Relaxed structures: amorphous Be2Ga2O5 on GaN

The learned potential PET-MAD made the insulator by melting and quenching. DFT then relaxed each cell, the stacks only partly.

A periodic stack with two interfaces, and hydrogen caps where the channel is cut (Be32Ga152H18N120O89), relaxed in r2SCAN:
411
Lattice="9.5674 5.5237 0 -9.5674 5.5237 0 0 0 47.6671" pbc="T T T"
Ga -4.776 2.765 0.017
Ga -3.131 5.548 0.012
Ga 0.034 5.451 0.027
Ga -0.008 11.001 0.01
Ga -6.407 5.51 0.074
Ga 3.188 5.506 0.065
Ga 1.581 8.294 0.089
N 4.812 4.562 0.531
N -0.011 1.829 0.551
N -4.755 4.615 0.591
N -1.585 4.56 0.644
N -0.028 7.332 0.571
N 6.369 7.368 0.637
N 1.627 4.572 0.709
N -6.377 7.356 0.674
N -3.192 7.368 0.655
N 3.2 7.361 0.662
N -1.584 10.093 0.689
N 1.585 10.114 0.726
Ga -3.185 1.844 2.584
Ga -0.002 1.842 2.554
Ga 3.192 1.847 2.6
Ga -7.978 4.606 2.632
Ga -4.775 4.607 2.579
Ga -1.594 4.592 2.585
Ga 1.599 4.596 2.621
Ga 4.796 4.591 2.553
Ga -3.189 7.37 2.59
Ga -0.011 7.361 2.57
Ga 3.194 7.367 2.61
Ga -1.589 10.12 2.602
N 0 0 3.237
N -4.784 2.762 3.237
N -1.595 2.762 3.237
N 1.595 2.762 3.237
N 4.784 2.762 3.237
N -6.378 5.524 3.237
N -3.189 5.524 3.237
N 0 5.524 3.237
N 3.189 5.524 3.237
N 6.378 5.524 3.237
N -1.595 8.286 3.237
N 1.595 8.286 3.237
Ga 0 0 5.194
Ga -4.784 2.762 5.194
Ga -1.595 2.762 5.194
Ga 1.595 2.762 5.194
Ga 4.784 2.762 5.194
Ga -6.378 5.524 5.194
Ga -3.189 5.524 5.194
Ga 0 5.524 5.194
Ga 3.189 5.524 5.194
Ga 6.378 5.524 5.194
Ga -1.595 8.286 5.194
Ga 1.595 8.286 5.194
N -3.189 1.841 5.835
N 0 1.841 5.835
N 3.189 1.841 5.835
N -7.973 4.603 5.835
N -4.784 4.603 5.835
N -1.595 4.603 5.835
N 1.595 4.603 5.835
N 4.784 4.603 5.835
N 7.973 4.603 5.835
N -3.189 7.365 5.835
N 0 7.365 5.835
N 3.189 7.365 5.835
Ga -3.189 1.841 7.792
Ga 0 1.841 7.792
Ga 3.189 1.841 7.792
Ga -7.973 4.603 7.792
Ga -4.784 4.603 7.792
Ga -1.595 4.603 7.792
Ga 1.595 4.603 7.792
Ga 4.784 4.603 7.792
Ga 7.973 4.603 7.792
Ga -3.189 7.365 7.792
Ga 0 7.365 7.792
Ga 3.189 7.365 7.792
N 0 0 8.432
N -4.784 2.762 8.432
N -1.595 2.762 8.432
N 1.595 2.762 8.432
N 4.784 2.762 8.432
N -6.378 5.524 8.432
N -3.189 5.524 8.432
N 0 5.524 8.432
N 3.189 5.524 8.432
N 6.378 5.524 8.432
N -1.595 8.286 8.432
N 1.595 8.286 8.432
Ga 0 0 10.389
Ga -4.784 2.762 10.389
Ga -1.595 2.762 10.389
Ga 1.595 2.762 10.389
Ga 4.784 2.762 10.389
Ga -6.378 5.524 10.389
Ga -3.189 5.524 10.389
Ga 0 5.524 10.389
Ga 3.189 5.524 10.389
Ga 6.378 5.524 10.389
Ga -1.595 8.286 10.389
Ga 1.595 8.286 10.389
N -3.189 1.841 11.029
N 0 1.841 11.029
N 3.189 1.841 11.029
N -7.973 4.603 11.029
N -4.784 4.603 11.029
N -1.595 4.603 11.029
N 1.595 4.603 11.029
N 4.784 4.603 11.029
N 7.973 4.603 11.029
N -3.189 7.365 11.029
N 0 7.365 11.029
N 3.189 7.365 11.029
H -3.189 1.841 12.049
H 0 1.841 12.049
H 3.189 1.841 12.049
H -7.973 4.603 12.049
H -1.595 4.603 12.049
H 4.784 4.603 12.049
H -3.189 7.365 12.049
H 0 7.365 12.049
H 3.189 7.365 12.049
H -3.189 1.841 16.009
H 0 1.841 16.009
H 3.189 1.841 16.009
H -7.973 4.603 16.009
H -1.595 4.603 16.009
H 4.784 4.603 16.009
H -3.189 7.365 16.009
H 0 7.365 16.009
H 3.189 7.365 16.009
N -3.189 1.841 17.029
N 0 1.841 17.029
N 3.189 1.841 17.029
N -7.973 4.603 17.029
N -4.784 4.603 17.029
N -1.595 4.603 17.029
N 1.595 4.603 17.029
N 4.784 4.603 17.029
N 7.973 4.603 17.029
N -3.189 7.365 17.029
N 0 7.365 17.029
N 3.189 7.365 17.029
Ga 0 0 17.669
Ga -4.784 2.762 17.669
Ga -1.595 2.762 17.669
Ga 1.595 2.762 17.669
Ga 4.784 2.762 17.669
Ga -6.378 5.524 17.669
Ga -3.189 5.524 17.669
Ga 0 5.524 17.669
Ga 3.189 5.524 17.669
Ga 6.378 5.524 17.669
Ga -1.595 8.286 17.669
Ga 1.595 8.286 17.669
N 0 0 19.626
N -4.784 2.762 19.626
N -1.595 2.762 19.626
N 1.595 2.762 19.626
N 4.784 2.762 19.626
N -6.378 5.524 19.626
N -3.189 5.524 19.626
N 0 5.524 19.626
N 3.189 5.524 19.626
N 6.378 5.524 19.626
N -1.595 8.286 19.626
N 1.595 8.286 19.626
Ga -3.189 1.841 20.266
Ga 0 1.841 20.266
Ga 3.189 1.841 20.266
Ga -7.973 4.603 20.266
Ga -4.784 4.603 20.266
Ga -1.595 4.603 20.266
Ga 1.595 4.603 20.266
Ga 4.784 4.603 20.266
Ga 7.973 4.603 20.266
Ga -3.189 7.365 20.266
Ga 0 7.365 20.266
Ga 3.189 7.365 20.266
N -3.189 1.841 22.223
N 0 1.841 22.223
N 3.189 1.841 22.223
N -7.973 4.603 22.223
N -4.784 4.603 22.223
N -1.595 4.603 22.223
N 1.595 4.603 22.223
N 4.784 4.603 22.223
N 7.973 4.603 22.223
N -3.189 7.365 22.223
N 0 7.365 22.223
N 3.189 7.365 22.223
Ga 0 0 22.863
Ga -4.784 2.762 22.863
Ga -1.595 2.762 22.863
Ga 1.595 2.762 22.863
Ga 4.784 2.762 22.863
Ga -6.378 5.524 22.863
Ga -3.189 5.524 22.863
Ga 0 5.524 22.863
Ga 3.189 5.524 22.863
Ga 6.378 5.524 22.863
Ga -1.595 8.286 22.863
Ga 1.595 8.286 22.863
N 0 0 24.82
N -4.784 2.762 24.82
N -1.595 2.762 24.82
N 1.595 2.762 24.82
N 4.784 2.762 24.82
N -6.378 5.524 24.82
N -3.189 5.524 24.82
N 0 5.524 24.82
N 3.189 5.524 24.82
N 6.378 5.524 24.82
N -1.595 8.286 24.82
N 1.595 8.286 24.82
Ga -7.969 4.609 25.443
Ga -3.188 7.37 25.446
Ga 6.376 7.359 25.44
Ga 0.008 1.837 25.488
Ga 3.189 1.841 25.456
Ga -4.797 4.608 25.487
Ga -1.587 4.607 25.462
Ga 1.596 4.607 25.474
Ga 4.788 4.611 25.485
Ga 7.97 4.603 25.465
Ga 0.005 7.379 25.508
Ga 3.187 7.365 25.459
N -7.965 4.641 27.343
N 3.188 1.87 27.376
N -1.568 4.624 27.424
N 1.591 4.636 27.421
N 7.965 4.598 27.393
N -3.19 7.369 27.369
N 3.192 7.376 27.382
N 6.381 7.362 27.355
N 0.013 1.838 27.479
N -4.814 4.625 27.474
N 4.802 4.635 27.456
N 0.017 7.42 27.531
Ga -1.614 2.747 27.995
Ga 4.785 2.775 28.009
Ga -3.199 5.546 27.99
Ga 4.797 8.274 28.019
Ga 0.007 11.007 28.038
Ga 1.623 2.781 28.061
Ga 6.412 5.544 28.076
Ga -6.435 5.576 28.092
Ga 0.023 5.567 28.063
Ga 3.21 5.567 28.069
Ga -1.648 8.302 28.094
Ga 1.668 8.374 28.075
O -1.979 2.86 29.811
O -2.97 5.633 29.842
O 4.873 7.924 29.826
O -4.823 8.052 29.817
O 2.236 8.818 29.784
O 0.065 10.451 29.801
O 1.882 3.068 29.882
O 2.927 5.593 29.884
O 6.762 5.79 29.901
O -6.933 5.873 29.87
O -2.081 8.421 29.908
O 0.013 5.368 30.026
Be 1.805 4.554 30.312
Be -7.973 4.717 30.424
Be 6.34 7.386 30.377
Ga -1.657 4.52 30.5
Be 3.467 8.127 30.46
Ga 3.175 1.918 30.748
Ga -1.544 10.097 30.655
Ga -3.373 7.215 30.822
Be 3.238 5.962 31.463
Be 0.534 6.066 31.465
O 1.682 5.057 31.822
O 3.094 7.513 31.829
O -4.927 6.747 31.877
O 6.353 7.363 31.953
O 1.456 10.154 32.031
O -0.351 1.19 32.236
O -1.51 4.2 32.3
O 4.457 5.351 32.319
O -2.249 6.739 32.289
O 0.255 7.312 32.298
O -1.51 9.437 32.372
Be 5.816 6.077 32.523
O 2.608 2.659 32.577
Ga 1.713 8.423 32.619
Ga -1.613 2.328 32.717
Be -9.135 5.56 32.801
Be -1.222 7.864 32.768
Be 2.057 4.05 32.905
Be -2.032 5.454 33.099
Ga -5.486 7.463 33.428
O 6.542 5.625 33.878
Ga 4.215 5.086 34.137
O 2.338 4.841 34.237
Ga -1.565 9.967 34.249
O 0.193 10.629 34.321
O 2.1 8.725 34.444
O 4.814 3.393 34.529
O -1.426 8.106 34.473
O -2.009 2.608 34.567
O -1.806 5.316 34.625
O -4.991 6.491 34.892
O 4.501 6.689 35.036
Be 1.488 10.095 34.961
Be -1.39 3.909 35.133
Ga 6.41 6.885 35.285
Be -4.376 7.754 35.485
Ga 3.44 8.136 35.558
Ga 1.333 5.107 35.715
Ga -1.421 6.757 35.72
O -4.858 3.903 35.912
O -0.083 3.9 35.942
O -7.162 5.29 35.998
Be -5.496 5.431 35.972
O 7.356 4.931 36.155
O 0.445 6.668 36.206
Be 6.125 4.048 36.638
O -3.34 8.038 36.599
O 2.303 4.095 36.957
O -3.379 2.031 37.056
Be -4.234 3.359 37.209
O 2.796 7.689 37.248
O 4.965 4.727 37.412
Be 8.385 4.871 37.365
O -5.022 6.074 37.402
O 0.237 9.694 37.373
Ga 0.665 3.26 37.531
O -1.897 6.006 37.467
Ga 1.033 7.965 37.522
Ga -8.063 5.651 37.558
O 0.419 1.536 37.792
Be 3.467 4.478 37.878
Ga -3.487 6.824 38.054
Ga 5.978 6.125 38.185
Be -0.637 5.843 38.401
Be -5.545 5.183 38.504
O -4.759 3.837 38.596
O 7.572 5.315 38.617
O 0.268 4.604 38.805
O -0.061 7.228 38.867
O -6.963 5.407 39.025
O 2.976 4.637 39.365
O 4.749 6.522 39.48
Ga 3.81 8.148 39.524
Be 1.487 4.824 39.77
O -3.957 7.15 39.761
O 2.047 8.512 39.812
Be -7.653 4.629 40.2
Be 3.999 5.373 40.203
Ga 0.015 8.454 40.229
Ga 8.06 5.184 40.434
O 0.304 10.3 40.353
O -1.831 8.865 40.683
O 7.189 6.524 41.166
Ga -2.88 7.44 41.18
O 1.339 5.303 41.259
O -1.824 5.891 41.302
O 4.613 8.382 41.28
O -6.933 4.624 41.699
O 4.231 5.484 41.732
Ga 5.595 6.892 41.846
Be -5.532 4.007 42.039
Ga -0.145 6.057 42.023
O 0.352 7.847 41.952
Ga 2.632 5.485 42.621
Ga 1.694 8.754 42.717
Be -2.314 5.703 42.907
O -3.213 7.069 43.091
Be -6.743 5.4 43.287
O 2.62 7.237 43.418
O -5.469 4.364 43.523
O -2.686 4.339 43.611
O 5.955 7.27 43.631
O -0.818 5.876 43.672
O -6.616 6.901 43.73
O 1.878 4.309 43.783
O 8.15 5.08 43.849
O -0.035 1.599 43.931
O 1.424 10.194 43.863
Ga 1.522 2.486 44.075
Be -9.529 5.528 44.1
Ga -4.081 3.439 44.31
Ga -1.993 1.296 44.495
Ga -3.149 7.36 44.926
Ga -1.365 4.652 44.99
Be -6.129 6.864 45.25
Ga 3.03 7.371 45.236
Be -1.593 10.044 45.318
Be 1.748 4.586 45.396
Be 1.595 10.075 45.498
O -1.857 2.896 45.703
O -4.819 7.602 45.782
O 4.609 8.215 45.801
O -1.986 8.55 45.778
O 2.023 2.97 45.858
O 0.239 4.92 45.936
O -6.771 5.601 45.946
O 2.862 5.667 45.892
O 7.004 5.67 45.93
O -2.664 5.773 45.879
O 1.794 8.526 45.925
O 0.074 10.546 45.887
Ga -1.623 2.74 47.572
Ga 6.433 5.532 47.649
Ga -4.796 8.203 47.599
Ga -1.633 8.29 47.622
Ga 1.615 2.748 47.659

A periodic stack with two interfaces, and hydrogen caps where the channel is cut (Be32Ga152H18N120O89), relaxed in r2SCAN:
411
Lattice="9.5674 5.5237 0 -9.5674 5.5237 0 0 0 47.0814" pbc="T T T"
Ga -6.43 5.542 0.02
Ga -3.247 5.534 0.023
Ga 3.187 5.492 0.007
Ga 4.732 8.24 0.015
Ga 0.036 10.998 0.008
Ga 4.759 2.788 0.112
N -0.048 1.804 0.643
N -4.833 4.597 0.647
N -1.649 4.597 0.63
N 1.583 4.586 0.641
N 3.152 7.326 0.637
N 6.388 7.32 0.592
N -1.549 10.054 0.618
N 3.148 1.868 0.67
N 4.817 4.624 0.663
N 0.001 7.307 0.651
N -3.209 7.356 0.654
N 1.613 10.068 0.653
Ga -0.01 1.838 2.583
Ga 3.177 1.846 2.604
Ga -4.793 4.604 2.589
Ga -1.601 4.603 2.58
Ga 1.593 4.601 2.582
Ga 4.789 4.613 2.602
Ga -3.186 7.362 2.602
Ga 0.004 7.357 2.585
Ga 3.179 7.362 2.582
Ga 6.386 7.359 2.563
Ga -1.586 10.117 2.577
Ga 1.599 10.115 2.591
N 0 0 3.237
N -4.784 2.762 3.237
N -1.595 2.762 3.237
N 1.595 2.762 3.237
N 4.784 2.762 3.237
N -6.378 5.524 3.237
N -3.189 5.524 3.237
N 0 5.524 3.237
N 3.189 5.524 3.237
N 6.378 5.524 3.237
N -1.595 8.286 3.237
N 1.595 8.286 3.237
Ga 0 0 5.194
Ga -4.784 2.762 5.194
Ga -1.595 2.762 5.194
Ga 1.595 2.762 5.194
Ga 4.784 2.762 5.194
Ga -6.378 5.524 5.194
Ga -3.189 5.524 5.194
Ga 0 5.524 5.194
Ga 3.189 5.524 5.194
Ga 6.378 5.524 5.194
Ga -1.595 8.286 5.194
Ga 1.595 8.286 5.194
N -3.189 1.841 5.835
N 0 1.841 5.835
N 3.189 1.841 5.835
N -7.973 4.603 5.835
N -4.784 4.603 5.835
N -1.595 4.603 5.835
N 1.595 4.603 5.835
N 4.784 4.603 5.835
N 7.973 4.603 5.835
N -3.189 7.365 5.835
N 0 7.365 5.835
N 3.189 7.365 5.835
Ga -3.189 1.841 7.792
Ga 0 1.841 7.792
Ga 3.189 1.841 7.792
Ga -7.973 4.603 7.792
Ga -4.784 4.603 7.792
Ga -1.595 4.603 7.792
Ga 1.595 4.603 7.792
Ga 4.784 4.603 7.792
Ga 7.973 4.603 7.792
Ga -3.189 7.365 7.792
Ga 0 7.365 7.792
Ga 3.189 7.365 7.792
N 0 0 8.432
N -4.784 2.762 8.432
N -1.595 2.762 8.432
N 1.595 2.762 8.432
N 4.784 2.762 8.432
N -6.378 5.524 8.432
N -3.189 5.524 8.432
N 0 5.524 8.432
N 3.189 5.524 8.432
N 6.378 5.524 8.432
N -1.595 8.286 8.432
N 1.595 8.286 8.432
Ga 0 0 10.389
Ga -4.784 2.762 10.389
Ga -1.595 2.762 10.389
Ga 1.595 2.762 10.389
Ga 4.784 2.762 10.389
Ga -6.378 5.524 10.389
Ga -3.189 5.524 10.389
Ga 0 5.524 10.389
Ga 3.189 5.524 10.389
Ga 6.378 5.524 10.389
Ga -1.595 8.286 10.389
Ga 1.595 8.286 10.389
N -3.189 1.841 11.029
N 0 1.841 11.029
N 3.189 1.841 11.029
N -7.973 4.603 11.029
N -4.784 4.603 11.029
N -1.595 4.603 11.029
N 1.595 4.603 11.029
N 4.784 4.603 11.029
N 7.973 4.603 11.029
N -3.189 7.365 11.029
N 0 7.365 11.029
N 3.189 7.365 11.029
H -3.189 1.841 12.049
H 0 1.841 12.049
H 3.189 1.841 12.049
H -7.973 4.603 12.049
H -1.595 4.603 12.049
H 4.784 4.603 12.049
H -3.189 7.365 12.049
H 0 7.365 12.049
H 3.189 7.365 12.049
H -3.189 1.841 16.009
H 0 1.841 16.009
H 3.189 1.841 16.009
H -7.973 4.603 16.009
H -1.595 4.603 16.009
H 4.784 4.603 16.009
H -3.189 7.365 16.009
H 0 7.365 16.009
H 3.189 7.365 16.009
N -3.189 1.841 17.029
N 0 1.841 17.029
N 3.189 1.841 17.029
N -7.973 4.603 17.029
N -4.784 4.603 17.029
N -1.595 4.603 17.029
N 1.595 4.603 17.029
N 4.784 4.603 17.029
N 7.973 4.603 17.029
N -3.189 7.365 17.029
N 0 7.365 17.029
N 3.189 7.365 17.029
Ga 0 0 17.669
Ga -4.784 2.762 17.669
Ga -1.595 2.762 17.669
Ga 1.595 2.762 17.669
Ga 4.784 2.762 17.669
Ga -6.378 5.524 17.669
Ga -3.189 5.524 17.669
Ga 0 5.524 17.669
Ga 3.189 5.524 17.669
Ga 6.378 5.524 17.669
Ga -1.595 8.286 17.669
Ga 1.595 8.286 17.669
N 0 0 19.626
N -4.784 2.762 19.626
N -1.595 2.762 19.626
N 1.595 2.762 19.626
N 4.784 2.762 19.626
N -6.378 5.524 19.626
N -3.189 5.524 19.626
N 0 5.524 19.626
N 3.189 5.524 19.626
N 6.378 5.524 19.626
N -1.595 8.286 19.626
N 1.595 8.286 19.626
Ga -3.189 1.841 20.266
Ga 0 1.841 20.266
Ga 3.189 1.841 20.266
Ga -7.973 4.603 20.266
Ga -4.784 4.603 20.266
Ga -1.595 4.603 20.266
Ga 1.595 4.603 20.266
Ga 4.784 4.603 20.266
Ga 7.973 4.603 20.266
Ga -3.189 7.365 20.266
Ga 0 7.365 20.266
Ga 3.189 7.365 20.266
N -3.189 1.841 22.223
N 0 1.841 22.223
N 3.189 1.841 22.223
N -7.973 4.603 22.223
N -4.784 4.603 22.223
N -1.595 4.603 22.223
N 1.595 4.603 22.223
N 4.784 4.603 22.223
N 7.973 4.603 22.223
N -3.189 7.365 22.223
N 0 7.365 22.223
N 3.189 7.365 22.223
Ga 0 0 22.863
Ga -4.784 2.762 22.863
Ga -1.595 2.762 22.863
Ga 1.595 2.762 22.863
Ga 4.784 2.762 22.863
Ga -6.378 5.524 22.863
Ga -3.189 5.524 22.863
Ga 0 5.524 22.863
Ga 3.189 5.524 22.863
Ga 6.378 5.524 22.863
Ga -1.595 8.286 22.863
Ga 1.595 8.286 22.863
N 0 0 24.82
N -4.784 2.762 24.82
N -1.595 2.762 24.82
N 1.595 2.762 24.82
N 4.784 2.762 24.82
N -6.378 5.524 24.82
N -3.189 5.524 24.82
N 0 5.524 24.82
N 3.189 5.524 24.82
N 6.378 5.524 24.82
N -1.595 8.286 24.82
N 1.595 8.286 24.82
Ga -4.792 4.599 25.433
Ga -1.582 4.607 25.438
Ga 4.792 4.614 25.429
Ga -3.183 7.372 25.438
Ga 3.173 7.373 25.443
Ga 0.022 1.839 25.495
Ga 3.177 1.847 25.466
Ga -7.974 4.62 25.485
Ga 1.591 4.598 25.48
Ga 7.982 4.608 25.504
Ga -0.003 7.368 25.467
Ga 6.384 7.356 25.482
N 4.804 4.646 27.34
N 3.175 1.878 27.42
N -4.796 4.585 27.368
N -1.555 4.634 27.382
N 1.595 4.626 27.443
N -3.187 7.375 27.377
N 0 7.394 27.413
N 3.122 7.418 27.384
N -3.162 1.84 27.471
N 0.068 1.872 27.469
N -7.952 4.696 27.466
N -1.545 10.152 27.468
Ga 4.794 2.802 27.909
Ga -3.194 5.526 27.905
Ga -1.546 2.792 27.997
Ga -6.321 5.58 28.039
Ga 0.023 5.572 28.048
Ga 3.208 5.577 27.963
Ga 4.755 8.251 27.992
Ga 1.545 8.38 28.046
Ga 6.384 5.496 28.138
Ga -1.592 8.295 28.114
Ga 0.01 0.06 28.17
Ga 1.637 2.83 28.225
O -3.198 5.064 29.698
O 4.695 2.948 29.759
O -1.072 3.021 29.795
O 3.422 5.575 29.771
O 4.467 8.174 29.82
O 1.005 8.751 29.823
O 6.403 5.124 29.902
O -5.934 5.633 29.917
O -1.732 8.035 29.897
O 2.124 3.098 30.043
O -0.113 5.701 29.967
O 0.185 0.298 30.123
Be 3.498 4.083 30.251
Ga -4.708 4.339 30.53
Ga -1.576 4.682 30.534
Be 3.733 6.854 30.683
Be 0.999 10.086 30.683
Ga -3.16 8.714 30.786
Ga 0.465 7.291 30.911
Ga -5.625 7.167 31.013
Ga -0.669 1.731 31.086
Be 6.352 5.679 31.37
O 2.356 7.206 31.555
O -2.291 1.365 31.799
O 3.7 3.887 31.794
O -3.955 7.193 31.791
O 4.807 6.479 31.945
O -2.51 4.119 31.978
Ga 1.933 3.225 32.114
O 1.7 10.06 32.062
O -5.048 3.771 32.234
O 6.545 4.357 32.212
O -6.917 7.013 32.341
O 0.166 2.764 32.444
O -0.476 7.341 32.398
Ga -3.573 2.505 32.546
Ga 2.797 8.66 32.606
Be -7.786 5.858 32.938
Ga 3.86 5.267 33.015
Be -3.622 7.169 33.3
Be -2.297 4.696 33.367
O 2.087 4.636 33.478
Be 6.642 4.157 33.708
Be -0.041 7.369 33.81
O -2.918 5.96 33.896
Be -0.262 3.065 33.996
O -8.581 5.958 34.202
O -3.734 8.426 34.24
O -1.592 3.709 34.289
O -3.75 2.425 34.359
O 3.129 8.207 34.406
O 7.596 5.035 34.557
O 0.615 8.604 34.553
O 4.54 5.1 34.76
O -0.461 6.285 34.834
Ga -0.16 10.273 34.775
Be 4.702 3.534 35.033
Be -1.978 6.306 35.022
Be 4.482 7.756 35.038
Ga 2.096 4.143 35.242
Be -2.569 3.017 35.293
O 0.596 3.108 35.337
Be 1.957 8.599 35.324
O 3.499 3.066 35.923
Be 7.411 5.739 35.992
Be 0.353 6.298 36.102
O -1.815 1.819 36.215
O 1.758 5.657 36.262
O -2.519 6.819 36.361
O -3.16 4.103 36.488
Be 4.839 5.634 36.478
O 4.596 7.211 36.496
O -0.737 10.087 36.674
O 2.075 8.929 36.846
Ga -0.304 2.705 36.918
O 6.273 5.169 36.915
Be -3.121 5.564 37.028
Ga -1.547 8.293 37.048
O 0.006 7.361 37.184
Be 3.459 3.525 37.428
Be 2.692 5.9 37.509
Ga -3.926 2.761 37.579
O 3.888 4.977 37.618
O 0.608 1.272 37.686
Be -6.525 4.254 37.665
Be 1.366 7.838 37.678
Be 9.222 5.589 37.82
O -0.392 4.248 38.096
Be 2.072 1.413 38.176
O -6.549 5.724 38.196
O -5.311 3.639 38.384
O 2.627 2.838 38.505
O -3.355 5.71 38.606
O 1.953 6.728 38.591
O -2.596 8.474 38.552
Ga 6.569 4.73 38.692
O -2.631 2.658 38.932
O 8.274 5.524 38.999
Ga -1.939 4.427 39.159
Ga -5.067 5.236 39.293
Ga 0.563 5.711 39.29
Be -2.485 7.182 39.471
O -1.054 6.442 39.655
Ga -2.017 1.293 40.104
O 6.044 5.681 40.186
Ga 2.457 3.382 40.32
O 1.238 4.753 40.692
O 4.188 3.842 40.847
O -2.107 4.614 40.932
O -3.012 7.188 40.925
O 1.767 1.867 41.038
O -5.563 5.087 40.992
O 4.151 7.53 41.083
Ga 4.527 5.778 41.317
Be -1.731 6.183 41.324
O -1.101 1.876 41.523
Ga -4.221 8.176 41.853
Ga -5.355 3.484 42.086
Be 0.526 2.029 42.19
Ga -6.84 6.08 42.163
Ga -1.744 3.47 42.292
Be 0.56 5.188 42.389
O -0.777 6.12 42.528
O -5.348 7.051 42.841
O -3.539 3.516 42.872
O 0.017 3.607 42.959
O -6.801 4.306 42.994
O 6.194 3.682 43.085
O 4.198 5.498 43.064
O 1.201 0.994 43.18
O 1.566 6.036 43.241
O -0.264 9.028 43.225
Be 2.894 5.8 43.901
Ga -1.832 9.304 44.139
Ga 1.222 9.674 44.125
Ga 0.044 6.92 44.155
Ga 4.999 4.509 44.448
Ga -5.037 6.652 44.624
Be 1.304 1.189 44.745
Ga -3.41 3.686 44.708
Be -0.057 3.724 44.675
O -1.67 3.137 45.157
O 6.642 5.03 45.214
O -0.048 5.291 45.233
O -3.652 5.516 45.212
O -1.487 7.848 45.234
O 1.38 8.12 45.184
O 1.06 2.683 45.277
O 4.785 2.811 45.328
O 3.434 5.306 45.287
O -9.172 5.448 45.275
O -6.64 6.02 45.285
O 4.774 8.259 45.295
Ga -1.605 2.755 47.029
Ga 1.57 8.23 47.034
Ga 1.54 2.764 47.062
Ga -0.024 5.483 47.059
Ga 6.449 5.466 47.058
Ga -1.579 8.192 47.063
